Relaxed structures from a DFT study of Sc on Ir's site at the 1/2⟨110⟩ 60° dislocation in Ir (Fm-3m)

They can include metastable forms and reference structures, such as a clean host or a free molecule. Learned potentials proposed many of the starting structures, and made any amorphous part.

The defect in the dipole's cell (Ir629Sc), relaxed in PBEsol with the first 417 atoms held:
630
Lattice="41.2196 0 -0.6772 1.2199 26.5685 0.7014 0 0 8.1259" pbc="T T T"
Ir 34.02 0.874 -0.262
Ir 29.19 1.041 -0.292
Ir 24.336 1.26 -0.314
Ir 38.848 0.854 -0.192
Ir 35.643 3.057 -0.193
Ir 30.854 3.17 -0.224
Ir 26.027 3.374 -0.24
Ir 32.51 5.323 -0.163
Ir 27.737 5.492 -0.171
Ir 22.82 5.698 -0.175
Ir 40.429 3.069 -0.131
Ir 37.247 5.254 -0.142
Ir 24.94 7.872 -0.109
Ir 20.484 8.04 -0.073
Ir 26.536 10.019 -0.053
Ir 16.011 7.983 0.024
Ir 21.998 10.23 -0.01
Ir 23.564 12.403 0.025
Ir 17.475 10.246 0.074
Ir 19.005 12.484 0.07
Ir 15.953 14.682 0.139
Ir 20.551 14.695 0.09
Ir 22.118 16.889 0.12
Ir 12.946 10.178 0.213
Ir 14.444 12.432 0.158
Ir 11.351 14.57 0.23
Ir 23.715 19.074 0.159
Ir 25.382 21.24 0.206
Ir 11.497 7.925 0.259
Ir 9.859 12.287 0.304
Ir 27.056 23.379 0.269
Ir 28.732 25.497 0.338
Ir 23.893 25.694 0.313
Ir 8.376 9.992 0.387
Ir 5.27 12.09 0.448
Ir 6.76 14.384 0.36
Ir 2.274 7.549 0.544
Ir 6.922 7.704 0.468
Ir 3.773 9.811 0.503
Ir 2.463 0.949 0.604
Ir 3.997 3.19 0.607
Ir 0.762 5.301 0.563
Ir 5.506 5.436 0.586
Ir 7.292 1.122 0.678
Ir 8.803 3.365 0.669
Ir 10.305 5.602 0.677
Ir 12.145 1.304 0.775
Ir 17.028 1.386 0.948
Ir 13.699 3.519 0.879
Ir 21.9 1.357 1.022
Ir 18.641 3.585 1.041
Ir 36.431 0.846 1.119
Ir 31.609 0.943 1.074
Ir 26.766 1.15 1.052
Ir 33.252 3.097 1.143
Ir 28.447 3.265 1.122
Ir 23.597 3.489 1.104
Ir 15.245 5.711 1.092
Ir 38.034 3.048 1.187
Ir 34.88 5.274 1.2
Ir 39.614 5.263 1.228
Ir 30.131 5.398 1.186
Ir 25.317 5.599 1.183
Ir 20.22 5.746 1.175
Ir 27.206 7.746 1.238
Ir 18.258 8.008 1.315
Ir 22.705 7.995 1.259
Ir 24.265 10.141 1.319
Ir 2.131 25.277 1.271
Ir 19.733 10.259 1.379
Ir 21.284 12.469 1.398
Ir 22.851 14.649 1.43
Ir 5.482 23.209 1.39
Ir 6.988 25.452 1.382
Ir 13.752 7.978 1.495
Ir 15.216 10.219 1.49
Ir 16.726 12.467 1.462
Ir 13.652 14.636 1.533
Ir 18.251 14.704 1.465
Ir 24.428 16.827 1.468
Ir 15.171 16.891 1.512
Ir 19.802 16.921 1.481
Ir 12.038 19.034 1.535
Ir 16.707 19.131 1.51
Ir 21.382 19.122 1.511
Ir 8.789 21.141 1.481
Ir 13.537 21.285 1.504
Ir 18.272 21.353 1.531
Ir 10.291 23.387 1.456
Ir 15.081 23.522 1.514
Ir 11.82 25.629 1.454
Ir 12.154 12.372 1.579
Ir 9.054 14.484 1.645
Ir 10.546 16.768 1.584
Ir 7.398 18.868 1.626
Ir 23.007 21.306 1.554
Ir 24.653 23.467 1.613
Ir 19.867 23.557 1.579
Ir 16.652 25.742 1.564
Ir 21.483 25.749 1.647
Ir 9.222 7.81 1.74
Ir 10.664 10.097 1.656
Ir 7.565 12.187 1.735
Ir 5.95 16.577 1.71
Ir 26.309 25.604 1.682
Ir 6.079 9.893 1.807
Ir 0.049 0.886 1.904
Ir 1.602 3.119 1.934
Ir 3.131 5.362 1.928
Ir 4.603 7.618 1.871
Ir 4.875 1.031 1.997
Ir 6.399 3.274 1.99
Ir 7.892 5.521 1.958
Ir 9.719 1.218 2.072
Ir 11.224 3.461 2.081
Ir 14.583 1.353 2.225
Ir 19.468 1.397 2.347
Ir 16.165 3.555 2.34
Ir 12.782 5.647 2.277
Ir 34.02 0.874 2.447
Ir 29.19 1.041 2.416
Ir 24.336 1.26 2.395
Ir 21.138 3.581 2.435
Ir 38.848 0.854 2.517
Ir 35.643 3.057 2.515
Ir 30.854 3.17 2.485
Ir 26.027 3.374 2.469
Ir 32.51 5.323 2.546
Ir 27.737 5.492 2.538
Ir 17.706 5.741 2.507
Ir 22.82 5.698 2.534
Ir 40.429 3.069 2.577
Ir 37.247 5.254 2.567
Ir 24.94 7.872 2.6
Ir 20.484 8.04 2.636
Ir 16.011 7.983 2.732
Ir 26.536 10.019 2.656
Ir 21.998 10.23 2.698
Ir 23.564 12.403 2.733
Ir 4.559 25.355 2.693
Ir 17.475 10.246 2.783
Ir 19.005 12.484 2.778
Ir 15.953 14.682 2.848
Ir 20.551 14.695 2.799
Ir 17.486 16.921 2.847
Ir 22.118 16.889 2.828
Ir 6.395 21.055 2.807
Ir 11.166 21.22 2.848
Ir 7.888 23.301 2.78
Ir 12.688 23.464 2.837
Ir 9.407 25.544 2.772
Ir 12.946 10.178 2.922
Ir 14.444 12.432 2.867
Ir 11.351 14.57 2.938
Ir 12.857 16.839 2.896
Ir 9.711 18.96 2.923
Ir 14.371 19.093 2.871
Ir 19.045 19.142 2.863
Ir 23.715 19.074 2.867
Ir 25.382 21.24 2.915
Ir 15.905 21.333 2.87
Ir 20.639 21.343 2.898
Ir 17.475 23.554 2.904
Ir 14.233 25.7 2.857
Ir 11.497 7.925 2.968
Ir 9.859 12.287 3.013
Ir 8.244 16.68 2.993
Ir 27.056 23.379 2.977
Ir 22.258 23.529 2.953
Ir 28.732 25.497 3.046
Ir 23.893 25.694 3.022
Ir 19.07 25.762 2.969
Ir 8.376 9.992 3.096
Ir 6.76 14.384 3.069
Ir 6.922 7.704 3.177
Ir 3.773 9.811 3.212
Ir 5.27 12.09 3.156
Ir 2.463 0.949 3.312
Ir 3.997 3.19 3.316
Ir 0.762 5.301 3.272
Ir 5.506 5.436 3.295
Ir 2.274 7.549 3.253
Ir 7.292 1.122 3.386
Ir 8.803 3.365 3.377
Ir 10.305 5.602 3.386
Ir 12.145 1.304 3.484
Ir 13.699 3.519 3.587
Ir 17.028 1.386 3.657
Ir 21.9 1.357 3.731
Ir 18.641 3.585 3.749
Ir 36.431 0.846 3.828
Ir 31.609 0.943 3.783
Ir 26.766 1.15 3.761
Ir 28.447 3.265 3.831
Ir 23.597 3.489 3.813
Ir 15.245 5.711 3.801
Ir 38.034 3.048 3.895
Ir 33.252 3.097 3.852
Ir 34.88 5.274 3.908
Ir 39.614 5.263 3.937
Ir 30.131 5.398 3.894
Ir 25.317 5.599 3.892
Ir 20.22 5.746 3.883
Ir 27.206 7.746 3.947
Ir 18.258 8.008 4.023
Ir 22.705 7.995 3.968
Ir 24.265 10.141 4.028
Ir 2.131 25.277 3.98
Ir 19.733 10.259 4.088
Ir 21.284 12.469 4.106
Ir 22.851 14.649 4.139
Ir 5.482 23.209 4.098
Ir 6.988 25.452 4.091
Ir 13.752 7.978 4.203
Ir 15.216 10.219 4.199
Ir 16.726 12.467 4.17
Ir 13.652 14.636 4.241
Ir 18.251 14.704 4.174
Ir 24.428 16.827 4.177
Ir 15.171 16.891 4.221
Ir 19.802 16.921 4.19
Ir 12.038 19.034 4.244
Ir 16.707 19.132 4.218
Ir 21.382 19.122 4.219
Ir 8.789 21.141 4.19
Ir 13.537 21.285 4.213
Ir 18.272 21.353 4.239
Ir 10.291 23.387 4.164
Ir 15.081 23.522 4.222
Ir 11.82 25.629 4.163
Ir 12.154 12.372 4.288
Ir 10.546 16.768 4.292
Ir 7.398 18.868 4.335
Ir 23.007 21.306 4.263
Ir 24.653 23.467 4.322
Ir 19.867 23.557 4.287
Ir 16.652 25.742 4.273
Ir 9.222 7.81 4.449
Ir 10.664 10.097 4.365
Ir 7.565 12.187 4.444
Ir 9.054 14.484 4.353
Ir 5.95 16.577 4.419
Ir 26.309 25.604 4.39
Ir 21.483 25.749 4.355
Ir 6.079 9.893 4.516
Ir 0.049 0.886 4.613
Ir 1.602 3.119 4.642
Ir 3.131 5.362 4.637
Ir 4.603 7.618 4.579
Ir 4.875 1.031 4.705
Ir 6.399 3.274 4.699
Ir 7.892 5.521 4.667
Ir 9.719 1.218 4.78
Ir 11.224 3.461 4.79
Ir 14.583 1.353 4.933
Ir 16.165 3.555 5.048
Ir 12.782 5.647 4.985
Ir 29.19 1.041 5.125
Ir 24.336 1.26 5.103
Ir 19.468 1.397 5.056
Ir 21.138 3.581 5.144
Ir 34.02 0.874 5.156
Ir 38.848 0.854 5.226
Ir 35.643 3.057 5.224
Ir 30.854 3.17 5.194
Ir 26.027 3.374 5.178
Ir 27.737 5.492 5.246
Ir 17.706 5.741 5.216
Ir 22.82 5.698 5.243
Ir 40.429 3.069 5.286
Ir 32.51 5.323 5.254
Ir 37.247 5.254 5.275
Ir 24.94 7.872 5.308
Ir 20.484 8.04 5.344
Ir 16.011 7.983 5.441
Ir 26.536 10.019 5.365
Ir 21.998 10.23 5.407
Ir 23.564 12.403 5.442
Ir 4.559 25.355 5.402
Ir 17.475 10.246 5.492
Ir 19.005 12.484 5.487
Ir 20.551 14.695 5.508
Ir 22.118 16.889 5.537
Ir 6.395 21.055 5.516
Ir 7.888 23.301 5.489
Ir 12.688 23.464 5.546
Ir 9.407 25.544 5.481
Ir 12.946 10.178 5.63
Ir 14.444 12.432 5.576
Ir 11.351 14.57 5.647
Ir 15.953 14.682 5.556
Ir 12.857 16.839 5.605
Ir 17.486 16.921 5.556
Ir 9.711 18.96 5.631
Ir 14.371 19.093 5.58
Ir 19.045 19.142 5.572
Ir 23.715 19.074 5.576
Ir 11.166 21.22 5.557
Ir 25.382 21.24 5.623
Ir 15.905 21.333 5.579
Ir 20.639 21.343 5.607
Ir 17.475 23.554 5.613
Ir 14.233 25.7 5.565
Ir 11.497 7.925 5.676
Ir 9.859 12.287 5.722
Ir 8.244 16.68 5.702
Ir 27.056 23.379 5.686
Ir 22.258 23.529 5.662
Ir 23.893 25.694 5.73
Ir 19.07 25.762 5.678
Ir 8.376 9.992 5.804
Ir 6.76 14.384 5.778
Ir 28.732 25.497 5.755
Ir 6.922 7.704 5.885
Ir 3.773 9.811 5.921
Ir 5.27 12.09 5.865
Ir 2.463 0.949 6.021
Ir 3.997 3.19 6.024
Ir 0.762 5.301 5.981
Ir 5.506 5.436 6.003
Ir 2.274 7.549 5.961
Ir 7.292 1.122 6.095
Ir 8.803 3.365 6.086
Ir 10.305 5.602 6.094
Ir 12.145 1.304 6.192
Ir 13.699 3.519 6.296
Ir 17.028 1.386 6.366
Ir 21.9 1.357 6.439
Ir 36.431 0.846 6.537
Ir 31.609 0.943 6.492
Ir 26.766 1.15 6.47
Ir 28.447 3.265 6.539
Ir 23.597 3.489 6.521
Ir 18.641 3.585 6.458
Ir 15.245 5.711 6.509
Ir 38.034 3.048 6.604
Ir 33.252 3.097 6.561
Ir 34.88 5.274 6.617
Ir 39.614 5.263 6.645
Ir 30.131 5.398 6.603
Ir 25.317 5.599 6.6
Ir 20.22 5.746 6.592
Ir 27.206 7.746 6.655
Ir 18.258 8.008 6.732
Ir 22.705 7.995 6.677
Ir 24.265 10.141 6.737
Ir 2.131 25.277 6.689
Ir 19.733 10.259 6.796
Ir 21.284 12.469 6.815
Ir 22.851 14.649 6.848
Ir 5.482 23.209 6.807
Ir 6.988 25.452 6.799
Ir 13.752 7.978 6.912
Ir 15.216 10.219 6.908
Ir 16.726 12.467 6.879
Ir 18.251 14.704 6.882
Ir 24.428 16.827 6.886
Ir 15.171 16.891 6.929
Ir 19.802 16.921 6.899
Ir 16.707 19.132 6.927
Ir 21.382 19.122 6.928
Ir 8.789 21.141 6.899
Ir 13.537 21.285 6.922
Ir 18.272 21.353 6.948
Ir 10.291 23.387 6.873
Ir 15.081 23.522 6.931
Ir 11.82 25.629 6.871
Ir 12.154 12.372 6.997
Ir 13.652 14.636 6.95
Ir 10.546 16.768 7.001
Ir 7.398 18.868 7.043
Ir 12.038 19.034 6.952
Ir 23.007 21.306 6.971
Ir 24.653 23.467 7.03
Ir 19.867 23.557 6.996
Ir 16.652 25.742 6.982
Ir 10.664 10.097 7.074
Ir 9.054 14.484 7.062
Ir 5.95 16.577 7.128
Ir 26.309 25.604 7.099
Ir 21.483 25.749 7.064
Ir 9.222 7.81 7.158
Ir 6.079 9.893 7.224
Ir 7.565 12.187 7.153
Ir 0.049 0.886 7.322
Ir 3.131 5.362 7.346
Ir 4.603 7.618 7.288
Ir 4.875 1.031 7.414
Ir 1.602 3.119 7.351
Ir 6.399 3.274 7.407
Ir 7.892 5.521 7.376
Ir 9.719 1.218 7.489
Ir 11.224 3.461 7.498
Ir 14.583 1.353 7.642
Ir 12.782 5.647 7.694
Ir 19.468 1.397 7.765
Ir 16.165 3.555 7.757
Ir 21.138 3.581 7.852
Ir 17.706 5.741 7.925
Ir 4.559 25.355 8.11
Ir 6.395 21.055 8.225
Ir 7.888 23.301 8.198
Ir 9.407 25.544 8.19
Ir 12.857 16.839 8.313
Ir 17.486 16.921 8.265
Ir 9.711 18.96 8.34
Ir 14.371 19.093 8.289
Ir 19.045 19.142 8.28
Ir 11.166 21.22 8.266
Ir 15.905 21.333 8.287
Ir 20.639 21.343 8.316
Ir 12.688 23.464 8.254
Ir 17.475 23.554 8.321
Ir 14.233 25.7 8.274
Ir 8.244 16.68 8.411
Ir 22.258 23.529 8.371
Ir 19.07 25.762 8.387
Ir 34.148 7.499 -0.119
Ir 38.822 7.467 -0.116
Ir 29.502 7.641 -0.119
Ir 35.734 9.697 -0.085
Ir 40.366 9.703 -0.111
Ir 31.115 9.811 -0.073
Ir 37.291 11.905 -0.064
Ir 38.813 14.146 -0.052
Ir 40.342 16.382 -0.074
Ir 41.806 18.629 -0.053
Ir 32.683 11.963 -0.034
Ir 28.116 12.18 -0.007
Ir 34.259 14.143 0.001
Ir 29.707 14.347 0.036
Sc 35.82 16.377 0.03
Ir 25.145 14.57 0.064
Ir 31.281 16.503 0.082
Ir 26.725 16.739 0.108
Ir 32.856 18.632 0.139
Ir 37.324 18.619 0.097
Ir 28.337 18.902 0.158
Ir 35.246 20.878 0.217
Ir 30.18 21.047 0.211
Ir 40.239 20.885 0.265
Ir 36.838 23.024 0.341
Ir 31.9 23.154 0.286
Ir 3.664 16.477 0.446
Ir 38.467 25.217 0.426
Ir 33.595 25.282 0.364
Ir 2.17 14.211 0.516
Ir 41.78 23.074 0.461
Ir 0.67 11.953 0.553
Ir 36.483 7.469 1.238
Ir 41.159 7.496 1.235
Ir 31.818 7.556 1.234
Ir 33.421 9.732 1.277
Ir 38.052 9.678 1.257
Ir 28.818 9.903 1.288
Ir 34.992 11.925 1.309
Ir 39.588 11.918 1.264
Ir 30.398 12.071 1.335
Ir 36.544 14.119 1.335
Ir 41.1 14.163 1.255
Ir 38.09 16.364 1.339
Ir 3.973 20.986 1.344
Ir 25.84 12.299 1.363
Ir 31.983 14.236 1.374
Ir 27.429 14.463 1.405
Ir 33.542 16.404 1.421
Ir 39.555 18.621 1.403
Ir 29.006 16.629 1.45
Ir 35.063 18.6 1.487
Ir 30.612 18.782 1.507
Ir 26.034 19 1.513
Ir 32.652 20.932 1.566
Ir 37.776 20.866 1.593
Ir 27.771 21.152 1.565
Ir 29.473 23.273 1.631
Ir 39.32 23.044 1.738
Ir 34.342 23.054 1.657
Ir 36.028 25.222 1.744
Ir 31.161 25.385 1.703
Ir 4.466 14.287 1.794
Ir 40.91 25.243 1.844
Ir 1.461 9.747 1.895
Ir 2.971 12.011 1.86
Ir 1.39 16.412 1.884
Ir 2.84 18.655 1.853
Ir 1.478 20.938 2.415
Ir 34.148 7.498 2.59
Ir 38.822 7.468 2.595
Ir 29.502 7.64 2.589
Ir 35.733 9.689 2.623
Ir 40.367 9.702 2.596
Ir 31.113 9.809 2.636
Ir 40.357 16.38 2.639
Ir 37.297 11.883 2.65
Ir 32.693 11.983 2.675
Ir 28.116 12.179 2.702
Ir 38.819 14.137 2.659
Ir 34.268 14.167 2.705
Ir 29.705 14.344 2.743
Ir 35.821 16.356 2.728
Ir 41.809 18.635 2.657
Ir 3.046 23.114 2.666
Ir 25.145 14.57 2.772
Ir 31.265 16.51 2.802
Ir 26.725 16.74 2.818
Ir 37.3 18.57 2.784
Ir 32.847 18.641 2.857
Ir 28.334 18.902 2.866
Ir 35.251 20.9 2.938
Ir 30.181 21.047 2.919
Ir 40.236 20.881 2.977
Ir 31.9 23.155 2.995
Ir 5.107 18.754 3.08
Ir 36.847 23.032 3.051
Ir 38.467 25.219 3.134
Ir 33.595 25.282 3.073
Ir 2.172 14.21 3.224
Ir 3.664 16.476 3.156
Ir 41.777 23.073 3.169
Ir 0.671 11.952 3.26
Ir 36.484 7.466 3.947
Ir 41.16 7.497 3.943
Ir 31.818 7.557 3.943
Ir 33.421 9.736 3.984
Ir 38.05 9.687 3.967
Ir 28.818 9.904 3.998
Ir 34.993 11.928 4.017
Ir 39.595 11.915 3.973
Ir 30.4 12.072 4.042
Ir 36.542 14.133 4.045
Ir 41.105 14.154 3.963
Ir 38.079 16.358 4.049
Ir 25.84 12.299 4.071
Ir 31.985 14.24 4.084
Ir 27.427 14.465 4.114
Ir 33.556 16.405 4.122
Ir 39.544 18.616 4.109
Ir 3.973 20.984 4.053
Ir 29.015 16.628 4.161
Ir 35.079 18.585 4.184
Ir 30.606 18.787 4.216
Ir 26.035 19.001 4.222
Ir 32.664 20.941 4.276
Ir 37.766 20.856 4.291
Ir 27.771 21.152 4.273
Ir 29.472 23.273 4.34
Ir 39.317 23.044 4.446
Ir 34.351 23.056 4.365
Ir 31.16 25.384 4.412
Ir 4.465 14.286 4.503
Ir 36.028 25.223 4.453
Ir 1.461 9.747 4.604
Ir 2.972 12.011 4.569
Ir 1.381 16.411 4.596
Ir 2.843 18.652 4.561
Ir 40.908 25.242 4.552
Ir 1.478 20.937 5.123
Ir 34.148 7.498 5.298
Ir 38.821 7.469 5.3
Ir 29.502 7.64 5.297
Ir 35.733 9.689 5.332
Ir 40.367 9.702 5.307
Ir 31.114 9.809 5.344
Ir 37.298 11.882 5.342
Ir 40.359 16.377 5.328
Ir 32.693 11.984 5.386
Ir 28.115 12.18 5.41
Ir 38.822 14.136 5.361
Ir 34.267 14.169 5.429
Ir 41.805 18.634 5.366
Ir 3.047 23.114 5.374
Ir 29.704 14.344 5.454
Ir 25.144 14.57 5.482
Ir 35.821 16.359 5.455
Ir 31.267 16.507 5.493
Ir 26.726 16.739 5.524
Ir 32.851 18.637 5.549
Ir 37.296 18.58 5.527
Ir 28.334 18.902 5.576
Ir 35.245 20.903 5.633
Ir 30.181 21.047 5.628
Ir 40.237 20.884 5.685
Ir 31.9 23.155 5.703
Ir 5.106 18.754 5.789
Ir 36.841 23.033 5.755
Ir 38.464 25.217 5.844
Ir 33.595 25.281 5.782
Ir 2.172 14.21 5.934
Ir 3.664 16.476 5.861
Ir 41.78 23.074 5.878
Ir 0.671 11.952 5.972
Ir 36.483 7.468 6.656
Ir 41.159 7.496 6.652
Ir 31.818 7.556 6.651
Ir 33.421 9.733 6.691
Ir 38.051 9.678 6.678
Ir 28.817 9.903 6.706
Ir 34.992 11.926 6.725
Ir 39.588 11.917 6.683
Ir 30.397 12.071 6.75
Ir 36.547 14.11 6.741
Ir 41.1 14.163 6.673
Ir 38.09 16.361 6.748
Ir 25.84 12.299 6.78
Ir 31.982 14.236 6.794
Ir 27.428 14.463 6.823
Ir 33.543 16.403 6.833
Ir 39.551 18.619 6.814
Ir 3.974 20.985 6.761
Ir 29.006 16.63 6.871
Ir 35.068 18.604 6.899
Ir 30.613 18.782 6.923
Ir 26.034 19 6.931
Ir 32.652 20.932 6.983
Ir 37.773 20.876 6.988
Ir 27.771 21.152 6.982
Ir 29.473 23.273 7.049
Ir 34.342 23.053 7.078
Ir 31.161 25.384 7.12
Ir 4.465 14.287 7.212
Ir 39.321 23.046 7.156
Ir 36.027 25.221 7.162
Ir 1.461 9.747 7.312
Ir 2.972 12.011 7.277
Ir 1.389 16.412 7.305
Ir 2.841 18.653 7.268
Ir 40.91 25.243 7.26
Ir 1.478 20.936 7.833
Ir 3.047 23.114 8.083
Ir 5.106 18.754 8.497
